Relaxed structures: F-43m BAs(111)B on P63/mmc InGaO3(0001)

4 cells of BAs(111)B on 4 of InGaO3(0001), with [1-10] along [11-20]; the film is strained by −1.7% and −1.7% in the plane and +0.5% along its normal. The learned potential PET-MAD placed the film on the substrate, for up to three pairs of terminations. DFT then relaxed up to 6 Å on each side of the interface, with the rest of the substrate held and the rest of the film rigid, and the same atoms of each slab alone.

The interface (32 As, 32 B, 12 Ga, 12 In and 36 O atoms), relaxed in r2SCAN+rVV10:
124
Lattice="-6.643 0 0 3.3215 -5.753 0 0 0 53.76" pbc="T T F"
O -2.057 -3.109 6.706
O -3.718 -0.233 6.706
Ga -1.288 -4.582 7.406
Ga -2.949 -1.706 7.406
O -1.617 -4.769 9.188
O -3.278 -1.892 9.188
O 1.619 -4.818 9.27
O -0.042 -1.941 9.27
In 1.618 -2.9 10.226
In -0.043 -0.024 10.226
In 0.03 -5.734 10.382
In -1.631 -2.858 10.382
O -3.312 -3.828 11.313
O -4.972 -0.952 11.313
O -0.011 -3.84 11.389
O -1.672 -0.963 11.389
Ga -3.322 -3.835 13.307
Ga 0 -3.835 13.307
O -1.661 -2.877 13.307
O 1.661 -2.877 13.307
Ga -4.982 -0.959 13.307
Ga -1.661 -0.959 13.307
O -3.322 0 13.307
O 0 0 13.307
O -3.322 -3.835 15.262
O 0 -3.835 15.262
O -4.982 -0.959 15.262
O -1.661 -0.959 15.262
In -1.661 -2.877 16.314
In 1.661 -2.877 16.314
In -3.322 0 16.314
In 0 0 16.314
O -1.661 -4.794 17.365
O 1.661 -4.794 17.365
O -3.322 -1.918 17.365
O 0 -1.918 17.365
Ga -1.661 -4.794 19.32
Ga 1.661 -4.794 19.32
O -1.661 -2.877 19.32
O 1.661 -2.877 19.32
Ga -3.322 -1.918 19.32
Ga 0 -1.918 19.32
O -3.322 0 19.32
O 0 0 19.32
O -3.385 -1.912 21.18
O 0.055 -1.949 21.316
O -1.634 -4.797 21.355
O 1.641 -4.761 21.35
In -1.709 -2.81 22.123
In -4.935 -2.875 22.286
In -3.316 -0.058 22.299
In -0.046 -0.03 22.62
O -1.768 -1.063 23.237
O -3.218 -3.644 23.317
O -4.87 -1.075 23.358
O -0.667 -4.721 24.592
O 1.238 -3.382 24.688
O 3.279 -5.699 24.842
Ga -3.599 -3.917 25.126
Ga -4.995 -0.541 25.143
B 0.207 -3.999 25.307
As -1.622 -0.913 27.265
As 0.059 -3.814 27.421
As -3.244 -3.763 27.494
As -4.906 -0.903 27.505
B -3.311 -5.725 28.111
B -4.933 -2.837 28.133
B -1.581 -2.778 28.114
B 0.106 -5.729 28.159
As -3.267 -5.701 30.189
As 0.06 -5.702 30.208
As -4.931 -2.826 30.206
As -1.595 -2.831 30.187
B -1.604 -4.746 30.906
B 1.719 -4.746 30.904
B -3.258 -1.871 30.895
B 0.054 -1.864 30.901
As -1.602 -4.745 32.965
As 1.719 -4.745 32.965
As -3.263 -1.868 32.965
As 0.059 -1.868 32.965
B -3.263 -3.786 33.67
B 0.058 -3.786 33.67
B -4.924 -0.909 33.67
B -1.602 -0.909 33.67
As -3.263 -3.786 35.739
As 0.059 -3.786 35.739
As -4.924 -0.909 35.739
As -1.602 -0.909 35.739
B -3.263 -5.703 36.444
B 0.058 -5.703 36.444
B -4.924 -2.827 36.444
B -1.602 -2.827 36.444
As -3.263 -5.703 38.512
As 0.059 -5.703 38.512
As -4.924 -2.827 38.512
As -1.602 -2.827 38.512
B -1.602 -4.744 39.217
B 1.719 -4.744 39.217
B -3.263 -1.868 39.217
B 0.058 -1.868 39.217
As -1.602 -4.745 41.286
As 1.719 -4.745 41.286
As -3.263 -1.868 41.286
As 0.059 -1.868 41.286
B -3.263 -3.786 41.99
B 0.058 -3.786 41.99
B -4.924 -0.909 41.99
B -1.602 -0.909 41.99
As -3.262 -3.777 44.042
As -4.921 -0.906 44.042
As -1.606 -0.906 44.043
As 0.059 -3.78 44.064
B -3.263 -5.699 44.706
B 0.058 -5.709 44.761
B -4.915 -2.818 44.761
B -1.612 -2.818 44.763
As -3.269 -5.693 46.854
As -4.798 -2.746 46.903
As -1.743 -2.738 46.904
As -3.27 -0.097 46.903
B -1.546 -4.698 47.063
B 1.649 -4.702 47.065
B 0.053 -1.931 47.066

The strained slab of F-43m BAs(111)B alone (32 As and 32 B atoms), relaxed in r2SCAN+rVV10:
64
Lattice="-6.643 0 0 3.3215 -5.753 0 0 0 33.6" pbc="T T F"
B 0.053 -5.707 6.602
As -3.27 -3.79 7.068
As 0.052 -3.809 7.351
As -4.914 -0.903 7.351
As -1.625 -0.904 7.351
B -3.27 -5.61 7.992
B -4.847 -2.879 7.991
B -1.693 -2.879 7.991
B 0.052 -5.707 8.334
As -3.271 -5.705 10.096
As -4.929 -2.832 10.096
As -1.612 -2.833 10.096
As 0.051 -5.708 10.28
B -1.633 -4.736 10.849
B 1.734 -4.736 10.849
B -3.271 -1.899 10.849
B 0.051 -1.872 10.814
As -1.61 -4.749 12.908
As 1.711 -4.749 12.908
As -3.271 -1.873 12.908
As 0.05 -1.873 12.908
B -3.271 -3.79 13.613
B 0.05 -3.79 13.613
B -4.932 -0.914 13.613
B -1.611 -0.914 13.613
As -3.271 -3.79 15.682
As 0.05 -3.79 15.682
As -4.932 -0.914 15.682
As -1.61 -0.914 15.682
B -3.271 -5.708 16.387
B 0.05 -5.708 16.387
B -4.932 -2.831 16.387
B -1.611 -2.831 16.387
As -3.271 -5.708 18.455
As 0.05 -5.708 18.455
As -4.932 -2.832 18.455
As -1.61 -2.832 18.455
B -1.611 -4.749 19.16
B 1.711 -4.749 19.16
B -3.271 -1.873 19.16
B 0.05 -1.873 19.16
As -1.61 -4.749 21.229
As 1.711 -4.749 21.229
As -3.271 -1.873 21.229
As 0.05 -1.873 21.229
B -3.271 -3.79 21.934
B 0.05 -3.79 21.934
B -4.932 -0.914 21.934
B -1.611 -0.914 21.934
As -3.271 -3.781 23.986
As 0.05 -3.785 24.007
As -4.929 -0.911 23.986
As -1.614 -0.911 23.986
B -3.272 -5.704 24.649
B 0.049 -5.713 24.704
B -4.923 -2.823 24.704
B -1.62 -2.823 24.706
As -3.277 -5.698 26.797
As -4.807 -2.75 26.846
As -1.751 -2.743 26.847
As -3.278 -0.101 26.846
B -1.554 -4.702 27.006
B 1.64 -4.707 27.008
B 0.045 -1.936 27.009

The interface (32 As, 32 B, 12 Ga, 12 In and 36 O atoms), relaxed in r2SCAN+rVV10:
124
Lattice="-6.643 0 0 3.3215 -5.753 0 0 0 56" pbc="T T F"
O -2.057 -3.109 6.812
O -3.718 -0.233 6.812
Ga -1.288 -4.582 7.513
Ga -2.949 -1.706 7.513
O -1.617 -4.769 9.294
O -3.278 -1.892 9.294
O 1.619 -4.818 9.377
O -0.042 -1.941 9.377
In 1.618 -2.9 10.332
In -0.043 -0.024 10.332
In 0.03 -5.734 10.489
In -1.631 -2.858 10.489
O -3.312 -3.828 11.419
O -4.972 -0.952 11.419
O -0.011 -3.84 11.496
O -1.672 -0.963 11.496
Ga -3.322 -3.835 13.413
Ga 0 -3.835 13.413
O -1.661 -2.877 13.413
O 1.661 -2.877 13.413
Ga -4.982 -0.959 13.413
Ga -1.661 -0.959 13.413
O -3.322 0 13.413
O 0 0 13.413
O -3.322 -3.835 15.368
O 0 -3.835 15.368
O -4.982 -0.959 15.368
O -1.661 -0.959 15.368
In -1.661 -2.877 16.42
In 1.661 -2.877 16.42
In -3.322 0 16.42
In 0 0 16.42
O -1.661 -4.794 17.471
O 1.661 -4.794 17.471
O -3.322 -1.918 17.471
O 0 -1.918 17.471
Ga -1.661 -4.794 19.427
Ga 1.661 -4.794 19.427
O -1.661 -2.877 19.427
O 1.661 -2.877 19.427
Ga -3.322 -1.918 19.427
Ga 0 -1.918 19.427
O -3.322 0 19.427
O 0 0 19.427
O 1.685 -4.774 21.347
O 0.029 -1.907 21.347
O -1.688 -4.81 21.417
O -3.352 -1.935 21.414
In 1.623 -2.898 22.382
In -0.035 -0.02 22.365
In 0.045 -5.731 22.48
In -1.619 -2.849 22.48
O 0.014 -3.827 23.448
O -1.632 -0.942 23.428
O -3.335 -3.827 23.577
O -4.982 -0.975 23.577
Ga -3.49 -4.069 25.357
Ga -5.27 -0.988 25.357
O 1.613 -2.903 25.825
O -0.032 -0.018 25.927
As -2 -3.078 27.165
As -3.667 -0.193 27.166
As 1.229 -3.127 27.579
B -0.495 -4.121 28.097
B -2.754 -1.59 28.333
B -3.617 -3.239 28.434
B -4.615 -1.514 28.435
As -0.36 -4.044 30.213
As -3.649 -3.983 30.33
As -5.274 -1.17 30.33
As -2.038 -1.177 30.256
B 1.313 -4.989 30.933
B -0.343 -2.122 30.933
B -1.997 -4.989 30.978
B -3.646 -2.106 31.116
As -1.998 -4.989 33.068
As 1.323 -4.989 33.068
As -3.659 -2.113 33.068
As -0.338 -2.113 33.068
B -1.999 -3.072 33.773
B 1.323 -3.072 33.773
B -3.659 -0.195 33.773
B -0.338 -0.195 33.773
As -1.998 -3.072 35.841
As 1.323 -3.072 35.841
As -3.659 -0.195 35.841
As -0.338 -0.195 35.841
B -3.659 -4.031 36.546
B -0.338 -4.031 36.546
B -5.32 -1.154 36.546
B -1.999 -1.154 36.546
As -3.659 -4.03 38.615
As -0.338 -4.03 38.615
As -5.32 -1.154 38.615
As -1.998 -1.154 38.615
B -1.999 -4.989 39.319
B 1.323 -4.989 39.319
B -3.659 -2.113 39.319
B -0.338 -2.113 39.319
As -1.998 -4.989 41.388
As 1.323 -4.989 41.388
As -3.659 -2.113 41.388
As -0.338 -2.113 41.388
B -1.999 -3.072 42.093
B 1.323 -3.072 42.093
B -3.659 -0.195 42.093
B -0.338 -0.195 42.093
As 1.319 -3.07 44.121
As -2.003 -3.044 44.168
As -3.641 -0.205 44.168
As -0.363 -0.206 44.169
B -3.658 -4.031 44.783
B -0.345 -4.031 44.783
B -5.323 -1.149 44.784
B -2.002 -1.153 45.022
As -3.683 -4.017 46.845
As -0.332 -4.017 46.845
As -5.327 -1.173 46.845
B -2.006 -4.99 47.172
As -2.006 -1.15 47.381
B 1.315 -4.814 47.723
B -3.815 -2.198 47.726
B -0.196 -2.196 47.724
As 1.315 -3.066 49.18

The strained slab of F-43m BAs(111)B alone (32 As and 32 B atoms), relaxed in r2SCAN+rVV10:
64
Lattice="-6.643 0 0 3.3215 -5.753 0 0 0 35.84" pbc="T T F"
As 1.286 -3.088 6.85
As -1.974 -3.092 6.857
As -3.671 -0.164 6.857
B -0.327 -4.04 7.874
B -4.556 -1.604 8.144
B -3.672 -3.134 8.15
B -2.789 -1.605 8.154
As -0.34 -4.035 9.938
As -3.662 -3.983 10.031
As -5.281 -1.18 10.03
As -2.045 -1.182 10.032
B -1.994 -4.985 10.685
B 1.308 -4.985 10.685
B -0.343 -2.127 10.684
B -3.666 -2.114 10.854
As -2.002 -4.993 12.801
As 1.319 -4.993 12.801
As -3.663 -2.116 12.801
As -0.341 -2.116 12.801
B -2.002 -3.075 13.506
B 1.319 -3.075 13.506
B -3.663 -0.199 13.506
B -0.342 -0.199 13.506
As -2.002 -3.075 15.574
As 1.319 -3.075 15.574
As -3.663 -0.198 15.574
As -0.341 -0.198 15.574
B -3.663 -4.034 16.279
B -0.342 -4.034 16.279
B -5.324 -1.157 16.279
B -2.002 -1.157 16.279
As -3.663 -4.034 18.348
As -0.341 -4.034 18.348
As -5.324 -1.157 18.348
As -2.002 -1.157 18.348
B -2.002 -4.993 19.052
B 1.319 -4.993 19.052
B -3.663 -2.116 19.052
B -0.342 -2.116 19.052
As -2.002 -4.993 21.121
As 1.319 -4.993 21.121
As -3.663 -2.116 21.121
As -0.341 -2.116 21.121
B -2.002 -3.075 21.826
B 1.319 -3.075 21.826
B -3.663 -0.199 21.826
B -0.342 -0.199 21.826
As 1.316 -3.073 23.855
As -2.006 -3.048 23.901
As -3.644 -0.209 23.901
As -0.367 -0.209 23.902
B -3.662 -4.035 24.516
B -0.349 -4.034 24.516
B -5.327 -1.152 24.517
B -2.005 -1.157 24.755
As -3.687 -4.02 26.578
As -0.335 -4.021 26.578
As -5.331 -1.176 26.578
B -2.01 -4.993 26.905
As -2.01 -1.153 27.114
B 1.311 -4.817 27.456
B -3.819 -2.201 27.459
B -0.2 -2.199 27.457
As 1.312 -3.069 28.913
